Relaxed structures from a DFT study of interstitial Ni at the Lomer edge dislocation in Si (Fd-3m)

They can include metastable forms and reference structures, such as a clean host or a free molecule. Learned potentials proposed many of the starting structures, and made any amorphous part.

The defect in the dipole's cell (NiSi560), relaxed in r2SCAN:
561
Lattice="19.118 -19.3038 -1.9265 19.1181 19.3038 1.9234 0 0 15.3992" pbc="T T T"
Si 19.272 -17.166 0.025
Si 21.269 -15.814 0.013
Si 15.909 -11.658 0.002
Si 19.656 -11.696 0.004
Si 23.481 -11.719 0.001
Si 12.145 -11.554 -0.002
Si 25.458 -10.367 -0.001
Si 10.208 -10.291 -0.001
Si 14.06 -10.278 -0.001
Si 17.796 -10.295 0.001
Si 21.574 -10.315 0
Si 8.266 -6.465 -0.001
Si 12.11 -6.46 -0.001
Si 15.824 -6.296 -0.001
Si 19.531 -6.181 -0.001
Si 23.397 -6.16 -0.002
Si 27.333 -6.06 -0.002
Si 31.244 -6.076 -0.002
Si 10.185 -5.23 -0.001
Si 6.479 -5.015 -0.001
Si 13.893 -5.012 -0.001
Si 17.577 -4.804 -0.001
Si 21.396 -4.797 -0.002
Si 33.288 -4.78 -0.002
Si 25.286 -4.741 -0.002
Si 29.283 -4.611 -0.002
Si 8.987 -1.236 -0.001
Si 11.373 -1.234 0
Si 31.806 -0.92 -0.003
Si 34.189 -0.902 -0.005
Ni 36.382 -0.863 0
Si 14.981 -0.758 -0.002
Si 5.37 -0.748 0
Si 18.861 -0.702 -0.002
Si 22.746 -0.665 -0.002
Si 1.426 -0.635 0
Si 26.706 -0.558 -0.003
Si 17.541 -15.668 0.089
Si 18.839 -18.572 1.899
Si 21.426 -14.46 1.941
Si 23.42 -13.115 1.932
Si 15.841 -12.965 1.93
Si 10.198 -9.008 1.923
Si 14.052 -8.995 1.924
Si 17.787 -8.963 1.926
Si 21.561 -8.932 1.927
Si 25.448 -8.938 1.926
Si 29.304 -8.95 1.925
Si 8.263 -7.743 1.924
Si 12.125 -7.736 1.923
Si 15.894 -7.607 1.925
Si 23.478 -7.556 1.925
Si 19.632 -7.544 1.925
Si 27.371 -7.499 1.928
Si 10.178 -3.983 1.923
Si 6.56 -3.71 1.923
Si 13.797 -3.71 1.923
Si 17.387 -3.448 1.923
Si 21.216 -3.428 1.923
Si 25.155 -3.346 1.925
Si 8.487 -2.469 1.923
Si 11.87 -2.47 1.923
Si 4.955 -2.088 1.922
Si 15.399 -2.091 1.923
Si 19.2 -2.046 1.923
Si 23.059 -2.019 1.924
Si 35.334 -2.001 1.895
Si 27.047 -1.911 1.932
Si 7.944 1.897 1.924
Si 12.458 1.896 1.924
Si 3.957 2.039 1.926
Si 16.466 2.024 1.923
Si 20.334 2.057 1.923
Si 24.143 2.097 1.92
Si 31.096 2.418 1.909
Si 27.691 2.456 1.9
Si 10.202 3.106 1.924
Si 14.357 3.34 1.924
Si 6.058 3.35 1.925
Si 18.312 3.436 1.924
Si 22.149 3.46 1.923
Si 25.757 3.705 1.911
Si 33.015 3.681 1.881
Si 29.401 3.951 1.904
Si 8.261 7.475 1.925
Si 12.136 7.472 1.924
Si 16.046 7.564 1.924
Si 19.891 7.563 1.923
Si 23.623 7.628 1.922
Si 27.399 7.743 1.92
Si 10.195 8.91 1.925
Si 14.061 8.922 1.924
Si 17.962 8.953 1.924
Si 21.729 8.992 1.923
Si 25.471 9.009 1.922
Si 23.666 13.006 1.923
Si 16.083 13.124 1.924
Si 19.953 13.128 1.924
Si 18.07 14.503 1.924
Si 21.907 14.501 1.924
Si 17.662 -14.365 1.998
Si 19.599 -13.024 1.956
Si 33.367 -3.461 1.991
Si 29.234 -3.195 1.962
Si 31.434 -2.059 2.009
Si 34.78 2.226 1.995
Si 19.195 -17.242 3.84
Si 21.217 -15.856 3.846
Si 17.408 -15.811 3.849
Si 12.145 -11.565 3.838
Si 10.21 -10.298 3.842
Si 8.266 -6.468 3.849
Si 12.107 -6.46 3.847
Si 15.822 -6.293 3.848
Si 19.53 -6.178 3.849
Si 23.399 -6.153 3.848
Si 10.184 -5.229 3.848
Si 6.479 -5.016 3.847
Si 13.891 -5.011 3.848
Si 17.577 -4.802 3.848
Si 21.397 -4.795 3.849
Si 8.995 -1.239 3.848
Si 11.378 -1.237 3.849
Si 5.398 -0.76 3.848
Si 14.98 -0.758 3.848
Si 1.52 -0.697 3.843
Si 18.859 -0.702 3.848
Si 22.737 -0.662 3.848
Si 35.881 -0.682 3.822
Si 31.96 -0.568 3.822
Si 7.537 0.548 3.848
Si 12.844 0.546 3.849
Si 3.594 0.677 3.844
Si 16.793 0.671 3.848
Si 20.672 0.714 3.848
Si 24.55 0.766 3.849
Si 34.126 0.794 3.82
Si 28.147 1.242 3.845
Si 30.528 1.235 3.849
Si 10.201 4.566 3.85
Si 14.23 4.736 3.849
Si 18.129 4.807 3.848
Si 21.95 4.817 3.847
Si 25.639 5.014 3.837
Si 33.061 4.999 3.82
Si 29.354 5.214 3.829
Si 12.164 6.026 3.85
Si 16.123 6.163 3.849
Si 19.994 6.195 3.848
Si 23.706 6.307 3.842
Si 27.429 6.455 3.837
Si 31.272 6.455 3.834
Si 17.954 10.346 3.848
Si 21.719 10.332 3.847
Si 25.459 10.297 3.846
Si 23.611 11.687 3.846
Si 19.867 11.755 3.846
Si 22.066 15.874 3.838
Si 18.181 15.96 3.778
Si 20.244 17.288 3.828
Si 15.895 -11.655 3.854
Si 19.662 -11.682 3.874
Si 23.48 -11.719 3.856
Si 25.458 -10.367 3.854
Si 14.05 -10.275 3.851
Si 17.79 -10.297 3.852
Si 21.58 -10.306 3.862
Si 27.328 -6.068 3.864
Si 31.234 -6.094 3.872
Si 33.286 -4.826 3.897
Si 25.289 -4.738 3.852
Si 29.276 -4.629 3.879
Si 26.682 -0.545 3.85
Si 6.18 4.745 3.852
Si 8.241 6.03 3.851
Si 14.054 10.354 3.851
Si 16.029 11.723 3.851
Si 12.116 11.79 3.855
Si 18.058 14.557 5.739
Si 18.84 -18.582 5.773
Si 17.593 -14.463 5.773
Si 21.397 -14.488 5.772
Si 19.547 -13.082 5.772
Si 23.399 -13.132 5.771
Si 15.835 -12.975 5.773
Si 10.202 -9.019 5.773
Si 14.044 -8.989 5.773
Si 17.782 -8.96 5.773
Si 29.303 -8.956 5.783
Si 21.571 -8.913 5.774
Si 25.449 -8.937 5.779
Si 8.267 -7.75 5.772
Si 12.119 -7.733 5.773
Si 15.89 -7.604 5.773
Si 19.631 -7.542 5.773
Si 23.487 -7.545 5.775
Si 27.372 -7.503 5.784
Si 10.188 -3.986 5.774
Si 6.575 -3.717 5.774
Si 13.802 -3.71 5.773
Si 17.391 -3.447 5.773
Si 21.222 -3.425 5.773
Si 33.453 -3.364 5.773
Si 25.171 -3.337 5.773
Si 29.312 -3.124 5.773
Si 8.498 -2.472 5.774
Si 11.877 -2.471 5.774
Si 4.977 -2.094 5.773
Si 15.402 -2.09 5.773
Si 19.204 -2.045 5.773
Si 23.066 -2.014 5.774
Si 35.551 -2.017 5.767
Si 27.068 -1.896 5.775
Si 31.575 -1.902 5.768
Si 7.936 1.895 5.774
Si 12.454 1.895 5.774
Si 3.933 2.025 5.772
Si 16.462 2.024 5.774
Si 20.324 2.058 5.773
Si 24.123 2.101 5.773
Si 34.537 2.116 5.765
Si 27.643 2.479 5.769
Si 31.027 2.473 5.772
Si 10.196 3.105 5.774
Si 6.042 3.343 5.773
Si 14.353 3.339 5.774
Si 18.305 3.438 5.774
Si 22.135 3.463 5.773
Si 25.72 3.725 5.772
Si 32.94 3.732 5.768
Si 29.336 3.988 5.769
Si 8.26 7.474 5.777
Si 12.136 7.471 5.776
Si 16.047 7.564 5.774
Si 19.891 7.563 5.772
Si 23.625 7.624 5.768
Si 27.4 7.736 5.764
Si 10.195 8.909 5.778
Si 14.062 8.921 5.776
Si 17.963 8.954 5.773
Si 21.732 8.99 5.77
Si 25.473 9.005 5.768
Si 23.664 13.007 5.767
Si 16.1 13.122 5.78
Si 19.936 13.153 5.75
Si 21.905 14.507 5.763
Si 19.196 -17.242 7.705
Si 21.217 -15.856 7.699
Si 17.409 -15.811 7.696
Si 15.894 -11.655 7.693
Si 19.66 -11.683 7.671
Si 23.476 -11.724 7.69
Si 12.143 -11.564 7.709
Si 25.453 -10.376 7.693
Si 10.208 -10.296 7.705
Si 14.049 -10.274 7.695
Si 17.788 -10.297 7.695
Si 21.578 -10.308 7.684
Si 8.272 -6.471 7.697
Si 12.111 -6.461 7.699
Si 15.825 -6.293 7.699
Si 19.534 -6.177 7.697
Si 23.406 -6.15 7.699
Si 31.27 -6.055 7.697
Si 27.352 -6.042 7.698
Si 10.188 -5.23 7.699
Si 6.487 -5.02 7.698
Si 13.894 -5.011 7.699
Si 17.579 -4.802 7.698
Si 21.401 -4.794 7.698
Si 33.331 -4.755 7.697
Si 25.298 -4.732 7.699
Si 29.315 -4.583 7.698
Si 8.998 -1.24 7.698
Si 11.38 -1.238 7.699
Si 5.401 -0.762 7.699
Si 14.98 -0.758 7.698
Si 1.529 -0.701 7.699
Si 18.858 -0.702 7.699
Si 22.735 -0.661 7.698
Si 35.895 -0.665 7.697
Si 26.68 -0.543 7.698
Si 31.974 -0.549 7.697
Si 7.538 0.547 7.699
Si 12.845 0.546 7.699
Si 3.596 0.673 7.699
Si 16.792 0.671 7.698
Si 20.67 0.715 7.698
Si 24.546 0.769 7.698
Si 34.106 0.782 7.697
Si 28.139 1.247 7.697
Si 30.521 1.242 7.698
Si 10.197 4.564 7.699
Si 6.168 4.738 7.698
Si 14.228 4.735 7.699
Si 18.126 4.807 7.699
Si 21.944 4.819 7.698
Si 25.622 5.028 7.699
Si 33.032 5.033 7.697
Si 29.331 5.235 7.698
Si 8.232 6.023 7.698
Si 12.162 6.024 7.699
Si 16.121 6.162 7.699
Si 19.991 6.197 7.698
Si 23.692 6.318 7.7
Si 27.409 6.471 7.698
Si 31.246 6.478 7.697
Si 17.962 10.342 7.7
Si 21.717 10.338 7.689
Si 25.461 10.292 7.695
Si 14.06 10.355 7.701
Si 16.043 11.72 7.703
Si 23.614 11.687 7.693
Si 12.115 11.78 7.716
Si 19.864 11.767 7.684
Si 18.275 15.879 7.695
Si 22.104 15.853 7.696
Si 20.294 17.262 7.694
Si 17.662 -14.365 9.548
Si 18.839 -18.572 9.646
Si 21.424 -14.461 9.605
Si 23.418 -13.118 9.614
Si 15.841 -12.965 9.617
Si 19.598 -13.025 9.589
Si 10.197 -9.007 9.626
Si 14.051 -8.994 9.623
Si 17.787 -8.963 9.62
Si 29.301 -8.957 9.611
Si 21.561 -8.933 9.617
Si 25.446 -8.942 9.614
Si 8.262 -7.741 9.626
Si 12.125 -7.735 9.625
Si 15.894 -7.606 9.622
Si 23.478 -7.557 9.618
Si 19.632 -7.545 9.62
Si 27.368 -7.506 9.61
Si 10.188 -3.985 9.624
Si 6.576 -3.717 9.624
Si 13.802 -3.711 9.624
Si 17.391 -3.448 9.623
Si 21.221 -3.426 9.623
Si 33.452 -3.364 9.622
Si 25.171 -3.337 9.622
Si 29.312 -3.124 9.623
Si 8.498 -2.472 9.624
Si 11.877 -2.471 9.625
Si 4.977 -2.095 9.625
Si 15.402 -2.09 9.623
Si 19.204 -2.045 9.623
Si 23.066 -2.015 9.622
Si 35.552 -2.017 9.627
Si 27.068 -1.896 9.621
Si 31.575 -1.901 9.628
Si 7.936 1.895 9.624
Si 12.454 1.895 9.624
Si 3.933 2.026 9.626
Si 16.462 2.024 9.624
Si 20.324 2.058 9.624
Si 24.123 2.101 9.624
Si 34.537 2.116 9.629
Si 27.643 2.478 9.626
Si 31.027 2.473 9.623
Si 10.196 3.105 9.624
Si 6.042 3.343 9.624
Si 14.353 3.339 9.624
Si 18.305 3.437 9.624
Si 22.135 3.463 9.624
Si 25.721 3.724 9.625
Si 32.94 3.732 9.626
Si 29.336 3.988 9.626
Si 8.255 7.466 9.622
Si 12.137 7.469 9.624
Si 16.05 7.563 9.624
Si 19.894 7.563 9.624
Si 23.619 7.634 9.627
Si 27.397 7.74 9.631
Si 10.189 8.896 9.623
Si 14.065 8.919 9.624
Si 17.969 8.951 9.624
Si 21.723 9.006 9.626
Si 25.47 9.011 9.627
Si 23.676 12.999 9.622
Si 16.109 13.128 9.624
Si 19.967 13.118 9.623
Si 18.1 14.502 9.623
Si 21.921 14.495 9.623
Si 19.272 -17.167 11.522
Si 21.269 -15.816 11.533
Si 17.542 -15.669 11.457
Si 15.909 -11.658 11.545
Si 19.656 -11.697 11.541
Si 23.481 -11.72 11.543
Si 12.145 -11.554 11.549
Si 25.458 -10.368 11.544
Si 10.208 -10.29 11.549
Si 14.06 -10.278 11.548
Si 17.796 -10.295 11.545
Si 21.574 -10.315 11.544
Si 12.109 -6.46 11.549
Si 15.823 -6.295 11.548
Si 19.531 -6.181 11.547
Si 23.396 -6.159 11.544
Si 27.327 -6.07 11.53
Si 31.233 -6.095 11.522
Si 13.893 -5.011 11.549
Si 17.578 -4.804 11.547
Si 21.396 -4.797 11.546
Si 33.284 -4.827 11.497
Si 25.287 -4.742 11.541
Si 29.275 -4.63 11.516
Si 8.995 -1.239 11.549
Si 11.378 -1.237 11.55
Si 14.98 -0.758 11.548
Si 18.858 -0.703 11.548
Si 22.737 -0.663 11.548
Si 26.682 -0.545 11.545
Si 12.844 0.546 11.549
Si 16.793 0.671 11.548
Si 20.672 0.714 11.548
Si 24.549 0.766 11.547
Si 30.529 1.234 11.546
Si 10.201 4.564 11.549
Si 6.178 4.742 11.547
Si 14.231 4.736 11.549
Si 18.13 4.807 11.549
Si 8.239 6.026 11.549
Si 12.165 6.024 11.549
Si 16.124 6.162 11.549
Si 19.995 6.196 11.55
Si 17.961 10.343 11.548
Si 14.059 10.355 11.546
Si 16.042 11.721 11.545
Si 12.114 11.78 11.532
Si 8.264 -6.464 11.551
Si 10.185 -5.229 11.55
Si 6.478 -5.014 11.552
Si 5.398 -0.76 11.551
Si 1.52 -0.697 11.556
Si 35.881 -0.682 11.571
Si 31.96 -0.568 11.573
Si 7.537 0.548 11.55
Si 3.594 0.677 11.554
Si 34.127 0.794 11.573
Si 28.147 1.241 11.55
Si 21.951 4.818 11.55
Si 25.637 5.017 11.557
Si 33.06 4.999 11.573
Si 29.354 5.215 11.565
Si 23.704 6.311 11.551
Si 27.428 6.457 11.557
Si 31.272 6.456 11.56
Si 21.714 10.342 11.558
Si 25.457 10.3 11.552
Si 23.61 11.692 11.553
Si 19.861 11.77 11.564
Si 18.275 15.879 11.552
Si 22.104 15.853 11.55
Si 20.294 17.262 11.552
Si 33.366 -3.462 13.404
Si 29.234 -3.196 13.432
Si 31.434 -2.06 13.386
Si 34.781 2.226 13.399
Si 18.768 -18.404 13.473
Si 21.425 -14.462 13.472
Si 17.643 -14.421 13.473
Si 19.578 -13.051 13.472
Si 23.419 -13.115 13.472
Si 15.86 -12.966 13.473
Si 10.2 -9.008 13.474
Si 14.053 -8.995 13.473
Si 17.788 -8.965 13.473
Si 29.304 -8.95 13.47
Si 21.563 -8.932 13.472
Si 25.448 -8.939 13.47
Si 8.264 -7.743 13.474
Si 12.126 -7.736 13.474
Si 15.896 -7.607 13.473
Si 23.479 -7.556 13.471
Si 19.633 -7.545 13.472
Si 27.371 -7.5 13.468
Si 10.179 -3.983 13.474
Si 6.559 -3.708 13.477
Si 13.797 -3.71 13.474
Si 17.388 -3.449 13.473
Si 21.215 -3.429 13.472
Si 25.153 -3.348 13.469
Si 8.488 -2.469 13.474
Si 11.87 -2.47 13.476
Si 4.954 -2.087 13.478
Si 15.399 -2.091 13.473
Si 19.2 -2.047 13.473
Si 23.059 -2.02 13.471
Si 35.333 -2 13.499
Si 27.046 -1.913 13.462
Si 7.944 1.896 13.474
Si 12.458 1.896 13.474
Si 3.956 2.037 13.473
Si 16.467 2.024 13.473
Si 20.335 2.057 13.474
Si 24.143 2.097 13.476
Si 31.096 2.419 13.485
Si 27.691 2.458 13.493
Si 10.202 3.105 13.474
Si 6.057 3.349 13.473
Si 14.357 3.34 13.474
Si 18.312 3.437 13.474
Si 22.15 3.46 13.474
Si 25.756 3.707 13.483
Si 33.016 3.682 13.513
Si 29.401 3.952 13.49
Si 8.261 7.474 13.471
Si 12.136 7.471 13.472
Si 16.047 7.564 13.474
Si 19.891 7.564 13.475
Si 23.624 7.628 13.474
Si 27.399 7.743 13.476
Si 10.195 8.91 13.47
Si 14.062 8.921 13.472
Si 17.963 8.954 13.475
Si 21.73 8.992 13.475
Si 25.471 9.009 13.475
Si 23.662 13.01 13.479
Si 16.099 13.122 13.468
Si 19.934 13.155 13.498
Si 21.903 14.509 13.484
Si 18.057 14.559 13.509
Si 12.844 0.546 15.399
Si 7.526 0.552 15.399
Si 3.565 0.7 15.4
Si 16.794 0.671 15.398
Si 20.678 0.712 15.398
Si 24.565 0.758 15.397
Si 30.654 1.136 15.396
Si 35.27 1.13 15.397
Si 28.226 1.189 15.396
Si 10.202 4.567 15.398
Si 6.181 4.746 15.398
Si 14.231 4.737 15.399
Si 18.13 4.807 15.398
Si 21.951 4.817 15.398
Si 25.635 5.021 15.397
Si 33.06 5.036 15.397
Si 29.354 5.225 15.397
Si 8.241 6.031 15.398
Si 12.165 6.026 15.398
Si 16.124 6.163 15.399
Si 19.994 6.195 15.398
Si 23.702 6.311 15.398
Si 27.426 6.46 15.397
Si 31.264 6.474 15.397
Si 17.954 10.346 15.4
Si 21.719 10.333 15.398
Si 25.459 10.298 15.398
Si 14.054 10.354 15.397
Si 16.028 11.724 15.397
Si 23.611 11.688 15.399
Si 12.116 11.79 15.393
Si 19.867 11.755 15.401
Si 22.065 15.875 15.409
Si 20.244 17.289 15.418
Si 18.18 15.962 15.47
